Relaxed surfaces of NiMnY2O6 (P21/c)

Miller indices refer to the conventional cell with roughly a = 5.2 Å, b = 5.6 Å, c = 9.1 Å, beta = 124.8°. A slab's termination, or an adsorbate's site, needn't be the most stable one. Unless it was free, the lattice is the bulk crystal's, which may come from another functional.

A (111) slab (8 Mn, 8 Ni, 48 O and 16 Y atoms, net moment 40 μB), relaxed in r2SCAN+U:
80
Lattice="7.6172 0 0 -0.4865 10.6478 0 0 0 25.5414" pbc="T T F"
O 3.365 3.713 7.742
O -0.31 7.167 7.77
O 0.34 1.713 7.865
O 3.437 8.79 7.89
O 5.421 10.43 8.267
Y 5.536 8.09 8.571
Ni -0.069 5.442 8.74
Y 1.509 8.008 8.678
O 5.659 4.667 8.805
Mn 3.76 5.043 8.789
Mn 3.673 10.358 8.818
Ni 0.193 0.038 8.85
Y 2.112 2.356 8.92
Y 6.169 2.465 8.865
O 1.985 5.799 8.858
O 1.74 10.457 9.152
O 4.224 1.495 9.505
O 4.325 6.692 9.799
O 0.49 3.649 9.885
O 7.091 8.95 9.948
O 7.225 1.113 10.404
O 3.493 4.18 10.367
O 4.031 9.565 10.411
O -0.274 6.269 10.551
O 1.784 7.907 10.897
Y 1.738 5.428 11.189
Y 5.446 5.355 11.259
O 2.008 1.928 11.358
Ni 3.991 2.484 11.354
Mn 0.187 2.563 11.44
O 5.958 3.124 11.438
Ni 3.773 7.834 11.422
Mn -0.037 7.895 11.483
Y 2.062 10.376 11.52
Y 5.782 10.288 11.746
O 5.75 7.862 12.018
O 0.206 9.532 12.428
O 4.51 0.87 12.505
O 3.464 6.148 12.508
O 0.701 4 12.561
O 7.514 1.519 13.037
O 0.457 6.889 13.033
O 3.219 9.037 12.981
O 3.714 3.505 13.114
O 5.788 5.175 13.524
Y 5.756 2.749 13.796
Y 1.859 2.661 14.021
Mn 3.958 5.142 14.059
Ni 0.148 5.203 14.119
O 5.579 9.913 14.104
Mn 3.734 10.474 14.102
O 2.399 0.461 14.183
Ni -0.07 10.553 14.187
Y 6.092 7.682 14.282
Y 2.182 7.609 14.352
O 2.137 5.13 14.644
O 4.195 6.768 14.991
O 4.799 1.276 15.138
O -0.111 3.472 15.131
O 0.427 8.857 15.174
O 4.447 4.087 15.593
O 7.213 6.345 15.743
O 3.431 9.388 15.656
O 0.183 0.895 16.036
O 2.18 2.58 16.39
Y 2.295 0.033 16.621
Ni 4.215 2.351 16.691
Mn 0.248 2.679 16.723
O 1.935 7.238 16.683
O 5.879 8.37 16.736
Y 5.369 10.572 16.677
Ni 3.99 7.595 16.801
Mn 0.161 7.994 16.753
Y 2.412 5.029 16.864
Y 6.001 4.947 16.971
O 6.117 2.607 17.274
O 4.067 0.677 17.676
O 0.484 4.247 17.651
O 4.23 5.871 17.771
O 0.555 9.324 17.799

A (010) slab (4 Mn, 4 Ni, 24 O and 8 Y atoms, net moment 20 μB), relaxed in r2SCAN+U:
40
Lattice="5.225 0 0 -0.0547 7.4939 0 0 0 25.924" pbc="T T F"
O 1.873 0.131 7.882
O 1.623 3.583 7.962
O 4.72 1.957 8.56
Y 2.443 5.67 8.57
Ni 0.131 0.106 8.82
Mn 0.08 3.654 8.916
O 0.295 5.574 8.916
Y 2.561 1.833 9.05
O 3.652 4.112 9.824
O 3.553 7.086 9.995
O 0.893 3.364 10.506
O 1.023 0.38 10.588
Y 5.016 5.646 11.172
O 3.137 1.809 11.344
Ni 2.589 3.722 11.545
Mn 2.598 0.022 11.571
O 2.005 5.677 11.695
Y 0.043 1.842 12.019
O 4.086 7.115 12.64
O 4.213 4.163 12.727
O 1.628 0.416 13.197
O 1.501 3.368 13.284
Y 2.629 5.589 13.905
O 4.645 1.93 14.229
Mn 5.183 3.769 14.354
Ni -0.051 7.469 14.379
O 0.497 5.556 14.58
Y 2.431 1.899 14.752
O 3.608 4.127 15.336
O 3.479 7.111 15.418
O 0.968 3.339 15.929
O 1.067 0.365 16.1
Y 5.146 5.58 16.874
O 2.935 1.827 17.008
Mn 2.665 7.401 17.008
Ni 2.716 3.853 17.104
Y 5.083 1.923 17.354
O 2.08 5.704 17.364
O 4.458 3.878 18.042
O 4.208 7.33 17.962

A (11-3) slab (8 Mn, 8 Ni, 48 O and 16 Y atoms, net moment 40 μB), relaxed in r2SCAN+U:
80
Lattice="7.6172 0 0 0.4115 10.7044 0 0 0 25.6592" pbc="T T F"
O 3.853 4.628 7.946
O 3.846 9.88 7.891
O 7.269 0.92 7.978
O 0.281 6.251 7.995
O 6.005 8.09 8.28
Y 5.846 10.413 8.668
Y 1.994 10.542 8.737
Ni 3.835 2.875 8.814
Ni 4.065 8.166 8.837
O 1.879 2.074 8.888
Mn 7.607 2.455 8.929
O 5.866 3.106 8.934
Y 5.891 5.351 8.893
Mn 7.705 7.783 8.926
Y 2.215 5.501 9.017
O 2.027 7.956 9.221
O 0.542 4.118 9.782
O 7.58 9.516 9.818
O 4.189 6.422 9.924
O 4.322 1.119 10.009
O 7.162 6.841 10.359
O 4.559 9.146 10.523
O 7.395 1.689 10.561
O 3.52 3.803 10.585
O 2.411 10.688 10.924
Y 1.83 2.453 11.263
Y 5.455 2.555 11.355
Ni 7.807 5.301 11.445
Mn 3.83 0.023 11.51
O 5.806 4.793 11.468
Mn 3.984 5.404 11.522
O 2.157 5.934 11.51
Ni 0.441 10.648 11.492
Y 2.616 8.148 11.58
Y 6.227 8.274 11.781
O 6.076 10.701 12.078
O 3.519 1.61 12.521
O 4.527 6.958 12.512
O 0.693 8.91 12.468
O 0.722 3.791 12.685
O 3.723 9.628 12.974
O 0.514 1.104 13.138
O 7.535 6.461 13.147
O 3.752 4.509 13.191
O 5.986 2.718 13.581
Y 5.835 5.145 13.878
Mn 0.203 2.692 14.149
Y 1.828 5.271 14.08
O 2.287 7.485 14.149
Mn 0.461 8.016 14.137
Ni 4.003 2.771 14.167
Ni 4.254 8.118 14.214
O 6.256 8.626 14.191
Y 6.195 0.16 14.305
Y 2.204 0.262 14.396
O 2.033 2.732 14.735
O 4.255 1.026 15.098
O 7.503 4.273 15.136
O 0.925 9.616 15.075
O 4.9 6.579 15.3
O 7.328 1.596 15.65
O 7.873 6.997 15.735
O 4.482 3.903 15.841
O 3.903 9.302 15.877
O 2.418 5.463 16.438
Y 2.23 7.919 16.642
Mn 4.043 0.26 16.73
Mn 4.357 5.636 16.733
O 6.196 10.313 16.726
O 2.154 0.641 16.771
Ni 0.38 5.253 16.822
Y 6.171 8.068 16.766
Ni 0.61 10.544 16.845
Y 2.451 2.877 16.922
Y 6.215 3.006 16.992
O 6.057 5.329 17.379
O 4.381 1.795 17.681
O 4.163 7.169 17.664
O 0.592 8.791 17.713
O 0.599 3.539 17.768

A (10-1) slab (4 Mn, 4 Ni, 24 O and 8 Y atoms, net moment 20 μB), relaxed in r2SCAN+U:
40
Lattice="5.5426 0 0 0 7.4941 0 0 0 25.2564" pbc="T T F"
O 4.743 3.945 7.805
O 4.497 7.34 7.927
O 2.938 1.867 8.336
Y 5.183 1.993 8.706
Ni 2.964 3.815 8.715
Y 0.191 5.637 8.66
Mn 2.905 0.1 8.785
O 2.491 5.725 9.023
O 1.154 0.439 9.611
O 1.083 3.415 9.828
O 3.743 0.325 10.378
O 3.914 3.368 10.429
O 5.284 5.592 10.78
Y 2.323 1.921 11.182
Ni 5.529 0.04 11.311
Mn 5.522 3.783 11.358
Y 3.081 5.645 11.374
O 0.169 1.978 11.898
O 1.568 4.24 12.318
O 1.684 7.132 12.364
O 4.455 4.205 12.892
O 4.339 7.096 12.938
O 2.94 1.864 13.359
Mn 2.75 0.059 13.898
Ni 2.757 3.802 13.946
Y 0.309 5.692 13.882
Y 5.094 1.921 14.074
O 2.513 5.744 14.477
O 1.143 0.475 14.827
O 0.972 3.518 14.878
O 3.854 0.427 15.428
O 3.925 3.404 15.645
O 5.263 5.612 16.234
Ni 0.193 0.027 16.541
Mn 0.134 3.743 16.471
Y 2.412 1.849 16.551
Y 2.962 5.699 16.596
O 0.166 1.975 16.92
O 1.726 3.997 17.329
O 1.972 7.391 17.452
